Relaxed structures: R-3 Pd20Te7(10-11) on Pmn21 Cu2MgSiS4(110)

2 cells of Pd20Te7(10-11) on 2 of Cu2MgSiS4(110), with [10-1-2] along [1-10]; the film is strained by +3.6% and −3.1% in the plane and +0.0% along its normal. The learned potential PET-MAD placed the film on the substrate, for up to three pairs of terminations. DFT then relaxed up to 6 Å on each side of the interface, with the rest of the substrate held and the rest of the film rigid, and the same atoms of each slab alone.

The strained slab of R-3 Pd20Te7(10-11) alone (80 Pd and 28 Te atoms), relaxed in r2SCAN+rVV10:
108
Lattice="0 9.8552 0 -12.3078 0 0 0 0 28" pbc="T T F"
Te -4.947 3.217 6.963
Te -11.049 8.205 6.977
Pd -1.239 7.533 7.349
Pd -7.446 2.573 7.423
Te -9.306 4.409 7.739
Te -3.094 9.362 7.767
Pd -0.348 0.271 7.977
Pd -2.689 2.127 8.011
Pd -0.016 3.152 8.004
Pd -6.53 5.166 7.958
Pd -3.804 6.736 8.034
Pd -8.844 7.028 8.036
Pd -6.186 8.027 7.995
Pd -10.006 1.73 8.056
Te -7.872 0.112 8.247
Te -1.704 5.092 8.234
Pd -5.302 0.944 8.437
Pd -11.453 5.926 8.47
Pd -4.159 4.196 9.338
Pd -10.342 9.08 9.421
Pd -6.559 3.022 9.94
Pd -0.473 7.963 9.921
Te -11.784 1.572 10.085
Te -5.598 6.464 10.051
Pd -10.296 3.757 10.167
Pd -4.158 8.678 10.175
Pd -2.019 0.565 10.286
Pd -8.136 5.472 10.291
Pd -1.502 3.362 10.354
Pd -7.63 8.27 10.373
Pd -8.71 1.203 10.55
Pd -2.573 6.129 10.556
Te -4.01 2.183 11.145
Pd -6.118 0.605 11.245
Pd -12.279 5.553 11.248
Te -10.129 7.069 11.16
Te -8.16 3.317 11.952
Pd -5.728 4.746 11.985
Te -2.013 8.251 11.958
Pd -11.888 9.667 11.978
Pd -2.958 4.21 12.51
Pd -9.112 9.137 12.51
Pd -1.68 1.673 12.872
Pd -10.493 2.115 12.915
Pd -10.064 4.85 12.927
Pd -7.834 6.601 12.872
Pd -4.339 7.042 12.915
Pd -3.91 9.778 12.927
Te -0.305 3.906 13.216
Te -6.459 8.834 13.216
Pd -7.671 1.399 13.685
Pd -4.949 2.42 13.652
Pd -1.517 6.326 13.685
Pd -11.103 7.348 13.652
Pd -7.201 4.195 14.289
Pd -1.047 9.122 14.289
Te -10.745 0.051 14.467
Te -4.592 4.979 14.467
Pd -0.119 1.997 15.252
Pd -2.286 3.836 15.297
Pd -6.273 6.925 15.252
Pd -8.44 8.764 15.297
Te -2.941 1.141 15.356
Pd -9.742 3.375 15.424
Te -9.095 6.069 15.356
Pd -3.588 8.302 15.424
Pd -5.756 0.28 15.461
Pd -11.91 5.207 15.461
Te -7.412 2.305 16.289
Te -1.258 7.233 16.289
Pd -4.807 2.904 16.422
Pd -10.961 7.831 16.422
Pd -10.5 0.738 16.935
Pd -4.346 5.666 16.935
Te -11.636 3.321 17.456
Te -5.482 8.248 17.456
Pd -1.758 2.191 17.633
Pd -7.912 7.118 17.633
Pd -7.655 0.073 17.689
Pd -3.863 0.414 17.748
Pd -1.501 5.001 17.689
Pd -10.017 5.342 17.748
Pd -6.943 4.554 17.781
Pd -0.789 9.482 17.781
Pd -9.073 2.716 18.263
Pd -2.919 7.643 18.263
Te -3.683 3.778 18.682
Te -9.836 8.706 18.682
Pd -6.073 2.03 18.765
Pd -12.227 6.958 18.765
Pd -11.448 1.615 19.394
Pd -5.294 6.543 19.394
Te -1.431 0.636 20.189
Pd -1.188 3.39 20.179
Pd -10.588 4.041 20.22
Te -7.585 5.564 20.189
Pd -7.342 8.318 20.179
Pd -4.434 8.969 20.22
Pd -9.012 0.692 20.25
Pd -3.76 1.741 20.297
Pd -2.858 5.62 20.25
Pd -9.914 6.668 20.297
Pd -5.346 4.078 20.607
Pd -11.5 9.006 20.607
Pd -7.94 3.084 20.667
Pd -1.786 8.011 20.667
Te -6.379 0.843 21.064
Te -0.225 5.771 21.064
